Relaxed surfaces of HfW17S36 (P-6m2)

Miller indices refer to the conventional cell with roughly a = 9.6 Å, c = 12.3 Å. A slab's termination, or an adsorbate's site, needn't be the most stable one. Unless it was free, the lattice is the bulk crystal's, which may come from another functional.

A (0001) slab (1 Hf, 36 S and 17 W atoms), relaxed in r2SCAN+rVV10 with the first 18 atoms held:
54
Lattice="9.5861 0 0 -4.7931 8.3018 0 0 0 24.3056" pbc="T T F"
S 3.192 1.843 10.611
S 6.394 1.843 10.611
S 0 1.938 10.636
S -1.59 4.616 10.624
S 1.59 4.616 10.624
S 4.793 4.616 10.611
S -3.115 7.333 10.636
S 3.115 7.333 10.636
S 0 7.371 10.624
S 0 0 13.699
S 3.195 0 13.699
S 6.391 0 13.699
S -1.597 2.767 13.699
S 1.597 2.767 13.699
S 4.793 2.767 13.699
S -3.195 5.535 13.699
S 0 5.535 13.699
S 3.195 5.535 13.699
S 3.192 1.843 7.524
S 6.394 1.843 7.524
S 0 1.942 7.498
S -1.59 4.617 7.51
S 1.59 4.617 7.51
S 4.793 4.616 7.524
S -3.112 7.331 7.498
S 3.112 7.331 7.498
S 0 7.37 7.51
Hf 0 0 9.068
W -1.601 2.803 9.07
W 1.601 2.803 9.07
W 4.793 2.767 9.07
W -3.166 5.514 9.07
W 0 5.535 9.069
W 3.166 5.514 9.07
W -1.565 8.287 9.07
W 1.565 8.287 9.07
W 0 1.845 15.252
W 3.195 1.845 15.251
W 6.391 1.845 15.251
W -1.598 4.612 15.251
W 1.598 4.612 15.251
W 4.793 4.612 15.251
W -3.195 7.379 15.252
W 0 7.379 15.251
W 3.195 7.379 15.252
S 0 0 16.806
S 3.195 0 16.806
S 6.391 0 16.806
S -1.598 2.767 16.806
S 1.598 2.767 16.806
S 4.793 2.767 16.805
S -3.195 5.535 16.806
S 0 5.535 16.806
S 3.195 5.535 16.806
